Relaxed structures from a DFT study of interstitial H in amorphous Ga-Zn oxide (Ga:Zn = 1:1)

They can include metastable forms and reference structures, such as a clean host or a free molecule. Learned potentials proposed many of the starting structures, and made any amorphous part.

A periodic cell (Ga36HO90Zn36, charge -1), relaxed in r2SCAN:
163
Lattice="12.6629 0 0 0 12.6629 0 0 0 12.6629" pbc="T T T"
Zn 4.131 6.509 0.03
O 12.11 12.037 0.039
O 9.391 0.575 0.097
Ga 1.29 5.18 0.091
O 0.96 6.984 0.217
Ga 0.644 10.664 0.291
Zn 7.687 12.387 0.335
Zn 2.406 0.487 0.449
O 6.66 1.566 0.368
Ga 3.67 9.906 0.449
O 3.634 1.978 0.549
O 2.38 11.197 0.505
Ga 10.889 0.355 1.092
Ga 12.317 7.912 1.116
O 11.89 1.925 1.22
O 7.532 4.305 1.25
O 0.417 4.154 1.415
O 8.929 6.379 1.408
Ga 7.023 6.154 1.477
Ga 7.71 9.448 1.515
H 9.086 2.58 1.593
Ga 9.378 4.4 1.591
O 0.453 9.492 1.688
O 7.08 11.167 1.677
O 6.569 8.056 1.94
O 4.068 6.476 2.042
Zn 6.932 2.655 2.112
O 3.819 9.3 2.139
O 1.447 0.611 2.163
Ga 3.851 2.235 2.36
Ga 0.663 2.342 2.426
O 5.165 3.451 2.524
O 11.656 6.994 2.508
O 9.312 9.19 2.49
O 10.456 12.215 2.687
Ga 4.936 7.96 2.777
O 4.325 0.488 2.885
Zn 1.939 9.318 2.942
O 2.363 3.036 3.043
O 10.479 4.308 3.043
Zn 12.223 5.187 2.968
Zn 9.803 7.261 2.999
Zn 6.109 12.22 3.072
Ga 4.587 5.069 3.151
O 6.327 5.799 3.255
Ga 2.622 12.614 3.417
O 7.3 1.187 3.465
Ga 10.11 10.528 3.46
Zn 9.094 0.449 3.83
O 2.53 10.855 3.968
O 12.617 2.503 4.156
O 8.885 6.412 4.419
O 1.399 8.129 4.367
Ga 7.501 5.291 4.599
O 4.841 8.258 4.596
O 11.491 10.032 4.573
O 5.973 11.002 4.555
O 8.875 11.296 4.623
Zn 10.101 3.328 4.665
O 8.048 3.546 4.706
O 3.657 5.229 4.71
Zn 1.635 3.475 4.824
O 0.616 5.252 4.768
Zn 4.27 10.222 4.822
O 2.287 0.629 5.091
Ga 6.953 2.109 5.125
Zn 2.263 6.528 5.055
Ga 12.457 8.546 5.109
Zn 12.279 1.05 5.264
O 10.213 1.361 5.29
O 5.248 2.591 5.397
O 11.196 7.26 5.421
Ga 7.475 10.543 5.536
Ga 6.114 7.708 5.846
O 7.707 8.692 5.762
Zn 1.792 11.466 5.758
Zn 3.811 1.413 5.939
Ga 11.964 5.674 6.002
Zn 9.258 7.467 5.965
O 6.552 5.919 6.077
Zn 4.417 4.231 6.197
O 10.759 4.311 6.253
O 0.09 12.194 6.317
O 7.602 0.912 6.41
O 2.644 3.119 6.441
Zn 11.391 10.749 6.448
O 3.251 10.425 6.529
Ga 9.412 0.657 6.838
O 12.591 9.182 6.933
O 2.494 7.023 6.965
O 4.613 0.141 7.128
O 7.159 11.013 7.285
O 10.004 11.644 7.331
Zn 3.367 8.662 7.361
O 5.356 8.202 7.451
O 9.336 6.564 7.735
Ga 6.364 12.657 7.665
Ga 9.8 4.744 7.753
O 12.27 6.135 7.772
O 8.274 3.793 7.876
Zn 6.835 5.044 7.883
O 5.058 4.276 7.98
Zn 0.594 0.154 8.104
O 0.288 2.124 8.092
Ga 1.87 3.035 8.084
Ga 3.74 11.354 8.11
Ga 12.456 7.918 8.261
Zn 6.584 9.541 8.488
O 9.733 1.312 8.591
Ga 2.314 6.325 8.623
O 2.391 12.439 8.772
O 1.665 4.636 8.945
O 6.531 1.287 9.014
Zn 5.178 2.646 8.959
Zn 5.316 6.875 8.965
O 3.138 9.666 9.056
O 5.368 11.238 9.072
Zn 8.137 2.338 9.173
Zn 11.353 2.272 9.203
Zn 10.27 11.925 9.22
Ga 9.384 7.527 9.294
O 3.162 2.516 9.364
O 10.713 4.292 9.381
O 11.081 8.368 9.434
O 8.168 8.84 9.507
Zn 12.554 5.124 9.599
O 1.038 7.351 9.557
O 12.127 12.359 9.559
O 6.903 5.987 9.657
O 3.716 6.261 9.777
Ga 2.859 0.875 10.145
O 5.692 8.504 10.082
Zn 3.455 4.387 10.464
Ga 4.127 9.24 10.497
O 10.167 10.774 10.74
Ga 5.619 11.849 10.771
O 5.214 3.423 10.943
O 8.247 3.432 10.932
Ga 9.656 4.649 10.906
O 9.37 6.463 10.854
O 4.487 0.615 11.029
Ga 11.385 9.457 10.956
Zn 8.364 10.181 10.952
O 11.534 2.011 11.145
Zn 6.609 4.741 11.134
Ga 12.454 0.414 11.177
Zn 6.989 7.599 11.152
O 7.349 11.784 11.187
Zn 1.486 8.03 11.3
O 0.506 9.752 11.341
O 1.562 0.86 11.412
O 0.181 4.491 11.433
O 4.731 10.532 11.761
O 3.336 8.355 12.002
Ga 5.114 2.025 12.138
O 3.015 5.01 12.255
O 6.143 6.257 12.437
O 8.047 8.853 12.411
Zn 8.558 2.309 12.545
Ga 11.909 3.257 12.527
O 11.083 8.441 12.496
O 10.324 4.268 12.599
Zn 9.476 7.457 12.579

A periodic cell (Ga36HO90Zn36, charge -1), relaxed in HSE06:
163
Lattice="12.6629 0 0 0 12.6629 0 0 0 12.6629" pbc="T T T"
Zn 4.129 6.502 0.04
O 12.112 12.039 0.041
O 9.394 0.58 0.103
Ga 1.281 5.181 0.093
O 0.953 6.982 0.215
Ga 0.637 10.66 0.292
Zn 7.684 12.395 0.331
Zn 2.419 0.478 0.444
O 6.662 1.573 0.362
Ga 3.656 9.897 0.444
O 3.649 1.97 0.541
O 2.371 11.185 0.503
Ga 10.89 0.356 1.092
Ga 12.316 7.91 1.114
O 11.899 1.918 1.223
O 7.538 4.309 1.253
O 0.416 4.148 1.411
O 8.927 6.376 1.406
Ga 7.024 6.153 1.474
Ga 7.71 9.448 1.517
H 9.078 2.572 1.615
Ga 9.375 4.403 1.595
O 0.451 9.486 1.681
O 7.089 11.166 1.675
O 6.572 8.057 1.942
O 4.081 6.473 2.047
Zn 6.929 2.658 2.11
O 3.814 9.284 2.125
O 1.466 0.611 2.157
Ga 3.853 2.236 2.347
Ga 0.671 2.33 2.426
O 5.16 3.451 2.527
O 11.652 6.985 2.494
O 9.31 9.197 2.49
O 10.454 12.21 2.682
Ga 4.941 7.962 2.772
O 4.328 0.49 2.867
Zn 1.933 9.317 2.947
O 2.366 3.031 3.031
O 10.472 4.303 3.045
Zn 12.218 5.182 2.966
Zn 9.801 7.263 2.992
Zn 6.115 12.219 3.074
Ga 4.592 5.069 3.155
O 6.332 5.795 3.248
Ga 2.636 12.612 3.407
O 7.304 1.19 3.473
Ga 10.109 10.529 3.46
Zn 9.096 0.443 3.834
O 2.544 10.857 3.958
O 12.639 2.486 4.152
O 8.882 6.42 4.418
O 1.385 8.131 4.372
Ga 7.499 5.305 4.598
O 4.859 8.266 4.587
O 11.486 10.028 4.571
O 5.978 11.012 4.565
O 8.875 11.29 4.622
Zn 10.073 3.349 4.68
O 8.033 3.559 4.715
O 3.661 5.234 4.708
Zn 1.638 3.468 4.816
O 0.61 5.248 4.775
Zn 4.277 10.222 4.824
O 2.312 0.623 5.077
Ga 6.955 2.11 5.124
Zn 2.251 6.524 5.065
Ga 12.449 8.546 5.117
Zn 12.254 1.05 5.264
O 10.207 1.366 5.295
O 5.253 2.583 5.396
O 11.196 7.259 5.423
Ga 7.476 10.549 5.542
Zn 1.809 11.477 5.744
Ga 6.117 7.719 5.849
O 7.704 8.703 5.774
Zn 3.821 1.407 5.941
Ga 11.962 5.678 6.003
Zn 9.252 7.461 5.971
O 6.566 5.938 6.075
Zn 4.412 4.215 6.193
O 10.757 4.322 6.26
O 0.106 12.198 6.316
O 7.608 0.919 6.41
O 2.64 3.111 6.443
Zn 11.403 10.758 6.442
O 3.257 10.431 6.532
Ga 9.411 0.659 6.841
O 12.573 9.173 6.939
O 2.489 7.031 6.97
O 4.62 0.141 7.139
O 7.161 11.024 7.287
O 10.015 11.653 7.327
Zn 3.366 8.668 7.366
O 5.354 8.205 7.45
Ga 6.369 0.002 7.663
O 9.345 6.566 7.745
Ga 9.811 4.751 7.763
O 12.268 6.137 7.769
O 8.288 3.805 7.881
Zn 6.842 5.043 7.875
O 5.07 4.272 7.968
Zn 0.602 0.155 8.109
O 0.296 2.123 8.098
Ga 1.87 3.036 8.083
Ga 3.745 11.355 8.111
Ga 12.441 7.914 8.264
Zn 6.581 9.541 8.485
O 9.738 1.315 8.587
Ga 2.294 6.323 8.617
O 2.403 12.445 8.771
O 1.651 4.635 8.932
O 6.537 1.295 9.001
Zn 5.174 2.65 8.962
Zn 5.303 6.879 8.971
O 3.136 9.674 9.058
O 5.366 11.23 9.075
Zn 8.144 2.342 9.163
Zn 11.361 2.26 9.212
Zn 10.283 11.928 9.217
Ga 9.375 7.522 9.303
O 3.155 2.52 9.367
O 10.716 4.292 9.388
O 11.073 8.357 9.442
O 8.159 8.831 9.517
Zn 12.553 5.125 9.605
O 6.892 5.992 9.649
O 1.027 7.35 9.552
O 12.129 12.38 9.566
O 3.701 6.252 9.757
Ga 2.867 0.878 10.141
O 5.678 8.505 10.086
Zn 3.455 4.392 10.466
Ga 4.121 9.25 10.495
O 10.168 10.76 10.724
Ga 5.612 11.839 10.771
O 5.214 3.426 10.945
O 8.252 3.438 10.927
Ga 9.662 4.644 10.909
O 9.365 6.453 10.856
O 4.498 0.618 11.017
Ga 11.378 9.447 10.959
Zn 8.366 10.177 10.959
Zn 6.612 4.744 11.126
Ga 12.467 0.417 11.186
O 11.557 2.014 11.154
Zn 6.977 7.605 11.151
O 7.334 11.769 11.197
Zn 1.478 8.029 11.298
O 0.492 9.748 11.346
O 1.576 0.844 11.408
O 0.167 4.5 11.445
O 4.71 10.537 11.761
O 3.33 8.358 11.991
Ga 5.121 2.023 12.128
O 3.001 5.016 12.253
O 6.145 6.257 12.44
O 8.046 8.85 12.417
Zn 8.56 2.314 12.543
Ga 11.91 3.257 12.539
O 11.082 8.433 12.497
O 10.313 4.244 12.602
Zn 9.472 7.455 12.577

A periodic cell (Ga36HO90Zn36, charge -1), relaxed in r2SCAN:
163
Lattice="12.6629 0 0 0 12.6629 0 0 0 12.6629" pbc="T T T"
Zn 4.083 6.561 0.002
Ga 1.277 5.166 0.069
O 12.104 12.052 0.075
O 0.946 6.961 0.198
Ga 0.716 10.682 0.275
O 9.23 0.647 0.396
O 6.404 1.492 0.435
Zn 8.017 11.832 0.414
Zn 2.15 0.66 0.52
O 2.376 11.395 0.562
O 3.494 2.021 0.671
Ga 4.059 10.682 0.747
H 5.594 12.652 0.935
Ga 10.872 0.355 1.145
Ga 12.342 7.928 1.096
O 11.772 1.978 1.238
O 8.042 3.533 1.256
Ga 7.934 9.596 1.302
O 0.357 4.169 1.385
O 8.871 6.293 1.359
Ga 7.005 6.475 1.449
O 5.328 11.869 1.47
Ga 9.515 4.497 1.572
O 0.463 9.516 1.666
O 6.657 8.277 1.931
O 4.256 6.619 2.008
O 3.808 9.462 2.085
Zn 6.756 2.527 2.197
O 1.262 0.718 2.265
O 11.643 6.971 2.447
O 9.438 9.141 2.438
Ga 3.677 2.428 2.46
Ga 0.486 2.454 2.49
O 5.094 3.545 2.476
Ga 4.969 8.201 2.701
O 10.484 12.207 2.741
Zn 1.964 9.402 2.901
O 10.561 4.239 3.011
Zn 12.262 5.235 2.983
Zn 9.823 7.294 2.985
O 2.169 3.179 3.117
Ga 4.712 5.217 3.13
O 6.543 5.687 3.086
Zn 5.759 12.461 3.323
O 4.068 0.854 3.391
Ga 10.153 10.495 3.448
Ga 2.385 0.085 3.559
O 7.233 1.139 3.557
Zn 9.059 0.387 3.876
O 2.475 10.955 3.997
O 12.457 2.547 4.252
O 1.433 8.175 4.325
O 8.986 6.369 4.391
Ga 7.619 5.234 4.549
O 4.843 8.282 4.542
O 5.926 10.953 4.454
O 11.511 10.038 4.598
O 8.847 11.215 4.576
Zn 10.271 3.218 4.658
O 8.145 3.494 4.726
O 3.768 5.34 4.68
O 0.615 5.316 4.782
Zn 1.506 3.515 4.915
Zn 4.214 10.235 4.864
Zn 2.312 6.577 5.024
Ga 12.505 8.567 5.117
Ga 6.99 2.137 5.213
O 1.993 0.683 5.261
O 10.208 1.267 5.324
Zn 12.392 1.025 5.375
O 5.275 2.608 5.447
O 11.217 7.299 5.416
Ga 7.422 10.489 5.46
O 7.685 8.644 5.678
Zn 3.759 1.416 5.842
Ga 6.095 7.663 5.787
Zn 1.701 11.392 5.835
Zn 9.261 7.469 5.932
Ga 11.951 5.714 6.02
O 6.578 5.875 5.966
Zn 4.426 4.255 6.163
O 10.792 4.306 6.24
O 2.64 3.16 6.425
O 0.004 12.1 6.419
O 7.585 0.875 6.452
O 3.201 10.388 6.549
Zn 11.31 10.682 6.489
Ga 9.394 0.579 6.855
O 12.616 9.181 6.946
O 4.543 0.104 7.03
O 2.453 7.029 6.951
O 7.034 10.956 7.186
O 5.34 8.135 7.402
Zn 3.357 8.637 7.42
O 9.901 11.544 7.376
Ga 6.283 12.62 7.646
Ga 9.793 4.712 7.717
O 9.317 6.532 7.687
O 8.254 3.778 7.838
Zn 6.832 5.052 7.827
O 12.218 6.151 7.8
O 5.064 4.288 7.954
O 0.274 2.064 8.058
Ga 1.849 3.001 8.063
Ga 3.725 11.337 8.129
Zn 0.58 0.086 8.157
Ga 12.466 7.931 8.283
Zn 6.542 9.515 8.44
O 9.702 1.258 8.598
Ga 2.272 6.295 8.598
O 2.373 12.403 8.821
Zn 5.131 2.661 8.943
O 1.603 4.61 8.893
Zn 5.266 6.868 8.948
O 6.459 1.277 8.997
O 5.393 11.342 9.049
Zn 8.088 2.296 9.098
O 3.224 9.671 9.084
Zn 11.33 2.219 9.173
Ga 9.403 7.514 9.238
O 10.695 4.211 9.341
Zn 10.209 11.863 9.251
O 3.127 2.496 9.354
O 11.075 8.401 9.43
O 8.191 8.842 9.355
Zn 12.511 5.089 9.58
O 6.861 5.969 9.639
O 1.047 7.358 9.554
O 12.069 12.312 9.584
O 3.691 6.183 9.721
O 5.7 8.52 10.049
Ga 2.821 0.865 10.174
Zn 3.397 4.381 10.478
Ga 4.124 9.21 10.61
O 9.404 6.377 10.746
O 10.114 10.757 10.815
Ga 5.654 11.925 10.763
O 8.18 3.379 10.874
Ga 9.619 4.551 10.859
Zn 8.303 10.074 10.872
O 5.138 3.417 10.954
Ga 11.377 9.463 10.979
O 4.422 0.625 11.088
O 11.435 1.979 11.143
Zn 6.572 4.689 11.077
Zn 6.974 7.5 11.064
Ga 12.388 0.401 11.183
O 7.386 11.761 11.211
Zn 1.541 8.038 11.302
O 0.507 9.767 11.346
O 1.476 0.945 11.4
O 0.22 4.423 11.391
O 4.722 10.59 11.715
O 3.353 8.214 11.926
Ga 4.934 2.076 12.196
O 3.021 4.975 12.301
O 8.09 8.622 12.274
Zn 8.225 2.177 12.481
Ga 11.885 3.247 12.482
O 6.198 6.15 12.47
Zn 9.548 7.31 12.475
O 11.089 8.391 12.477
O 10.355 4.319 12.551

A periodic cell (Ga36HO90Zn36, charge -1), relaxed in HSE06:
163
Lattice="12.6629 0 0 0 12.6629 0 0 0 12.6629" pbc="T T T"
Zn 4.072 6.562 0.015
Ga 1.269 5.164 0.072
O 12.111 12.052 0.075
O 0.937 6.955 0.196
Ga 0.717 10.68 0.276
O 9.246 0.646 0.385
O 6.398 1.495 0.435
Zn 8.023 11.839 0.404
Zn 2.161 0.654 0.515
O 2.375 11.387 0.567
O 3.499 2.022 0.655
Ga 4.058 10.681 0.752
H 5.591 12.649 0.932
Ga 10.878 0.355 1.143
Ga 12.341 7.926 1.093
O 11.782 1.972 1.238
O 8.055 3.521 1.269
Ga 7.938 9.587 1.31
O 0.358 4.163 1.387
O 8.866 6.284 1.359
Ga 7.004 6.474 1.452
O 5.342 11.859 1.456
Ga 9.516 4.495 1.573
O 0.467 9.509 1.657
O 6.659 8.27 1.936
O 4.264 6.621 2.016
O 3.812 9.453 2.077
Zn 6.743 2.535 2.193
O 1.276 0.72 2.26
Ga 3.675 2.43 2.44
O 11.643 6.964 2.436
O 9.438 9.141 2.446
Ga 0.492 2.446 2.489
O 5.082 3.552 2.473
Ga 4.974 8.202 2.701
O 10.478 12.202 2.732
Zn 1.961 9.403 2.906
O 10.555 4.239 3.013
Zn 12.259 5.23 2.982
Zn 9.828 7.289 2.981
O 2.172 3.173 3.107
Ga 4.709 5.219 3.133
O 6.54 5.678 3.082
O 4.075 0.85 3.344
Zn 5.767 12.46 3.313
Ga 10.15 10.496 3.448
Ga 2.402 0.089 3.547
O 7.235 1.147 3.557
Zn 9.056 0.381 3.878
O 2.488 10.961 3.985
O 12.47 2.536 4.245
O 1.42 8.179 4.331
O 8.973 6.379 4.388
Ga 7.611 5.247 4.55
O 4.861 8.293 4.539
O 5.928 10.971 4.47
O 11.505 10.035 4.595
O 8.842 11.212 4.57
Zn 10.241 3.24 4.67
O 8.126 3.507 4.736
O 3.768 5.346 4.679
O 0.61 5.311 4.789
Zn 1.505 3.505 4.907
Zn 4.22 10.238 4.865
Zn 2.298 6.574 5.035
Ga 12.494 8.567 5.122
O 2.021 0.682 5.245
Ga 6.987 2.136 5.21
O 10.202 1.272 5.325
Zn 12.355 1.021 5.365
O 5.272 2.599 5.434
O 11.215 7.295 5.412
Ga 7.423 10.498 5.467
O 7.682 8.657 5.693
Ga 6.097 7.676 5.794
Zn 1.724 11.413 5.821
Zn 3.762 1.415 5.858
Zn 9.252 7.463 5.939
Ga 11.948 5.717 6.02
O 6.587 5.895 5.968
Zn 4.417 4.239 6.157
O 10.788 4.316 6.246
O 7.588 0.884 6.449
O 2.63 3.156 6.431
O 0.024 12.11 6.412
Zn 11.328 10.695 6.484
O 3.209 10.399 6.551
Ga 9.39 0.583 6.857
O 12.596 9.17 6.95
O 4.549 0.107 7.045
O 2.45 7.038 6.958
O 7.044 10.971 7.191
O 5.339 8.142 7.404
Zn 3.356 8.647 7.42
O 9.915 11.557 7.368
Ga 6.287 12.626 7.649
Ga 9.803 4.72 7.728
O 9.329 6.535 7.697
Zn 6.835 5.046 7.824
O 12.217 6.153 7.794
O 8.268 3.791 7.851
O 5.076 4.276 7.94
O 0.28 2.067 8.073
Ga 1.847 3.005 8.069
Ga 3.729 11.339 8.133
Zn 0.584 0.094 8.16
Ga 12.452 7.926 8.286
Zn 6.545 9.516 8.438
O 9.705 1.262 8.592
Ga 2.256 6.293 8.593
O 2.382 12.409 8.817
Zn 5.125 2.661 8.948
O 1.591 4.613 8.884
O 6.466 1.285 8.985
Zn 5.26 6.879 8.958
O 5.394 11.339 9.049
Zn 8.095 2.3 9.096
O 3.225 9.677 9.086
Zn 11.333 2.212 9.183
Ga 9.396 7.509 9.247
Zn 10.221 11.865 9.246
O 10.698 4.213 9.349
O 3.121 2.499 9.359
O 11.07 8.386 9.441
O 8.187 8.834 9.362
O 1.037 7.356 9.548
Zn 12.511 5.09 9.588
O 6.85 5.972 9.636
O 12.072 12.327 9.588
O 3.681 6.174 9.698
O 5.694 8.524 10.058
Ga 2.825 0.866 10.168
Zn 3.402 4.39 10.485
Ga 4.118 9.212 10.609
O 9.396 6.366 10.748
O 10.118 10.743 10.8
Ga 5.647 11.909 10.764
O 8.185 3.382 10.879
Ga 9.623 4.546 10.863
Zn 8.309 10.065 10.881
O 5.138 3.418 10.957
Ga 11.373 9.452 10.984
O 4.431 0.625 11.073
Zn 6.575 4.69 11.075
Zn 6.962 7.5 11.07
Ga 12.398 0.4 11.187
O 11.454 1.978 11.15
O 7.373 11.745 11.211
Zn 1.532 8.034 11.301
O 1.486 0.926 11.395
O 0.213 4.425 11.402
O 0.496 9.762 11.354
O 4.7 10.593 11.715
O 3.348 8.203 11.909
Ga 4.938 2.07 12.185
O 3.008 4.981 12.303
O 8.089 8.615 12.281
Zn 8.227 2.178 12.491
Ga 11.886 3.245 12.489
O 6.201 6.149 12.476
Zn 9.544 7.304 12.474
O 11.088 8.382 12.478
O 10.352 4.308 12.555
